Relaxed crystal structures

K2Na(O2)2 (Ibam), relaxed in r2SCAN:
{"group": "Ibam", "cell": {"a": 6.374, "b": 9.77, "c": 6.729}, "sites": [["K", "8g", 0, 0.3375, 0.25], ["Na", "4a", 0, 0, 0.25], ["O", "8j", 0.1608, 0.1378, 0], ["O", "8j", 0.2392, 0.5074, 0]]}

NaV3O7 (P1), relaxed in HSE06:
{"group": "P1", "cell": {"a": 4.781, "b": 5.495, "c": 5.521, "alpha": 98.91, "beta": 97.9, "gamma": 99.17}, "sites": [["Na", "1a", 0, 0, 0], ["V", "1a", 0.0524, 0.3568, 0.594], ["V", "1a", 0.4637, 0.9121, 0.4523], ["V", "1a", 0.6358, 0.4939, 0.0384], ["O", "1a", 0.237, 0.1097, 0.3991], ["O", "1a", 0.3032, 0.6725, 0.5645], ["O", "1a", 0.3231, 0.312, 0.8899], ["O", "1a", 0.5625, 0.7916, 0.1649], ["O", "1a", 0.768, 0.0669, 0.6403], ["O", "1a", 0.7976, 0.3716, 0.266], ["O", "1a", 0.8601, 0.5558, 0.8379]]}

Na2MnO3 (C2/m), relaxed in r2SCAN:
{"group": "C2/m", "cell": {"a": 5.179, "b": 8.973, "c": 5.58, "beta": 108.58}, "sites": [["Na", "2a", 0, 0, 0], ["Na", "2d", 0, 0.5, 0.5], ["Na", "4g", 0, 0.3431, 0], ["Mn", "4h", 0, 0.1674, 0.5], ["O", "4i", 0.1921, 0, 0.7], ["O", "8j", 0.2434, 0.1887, 0.3006]]}
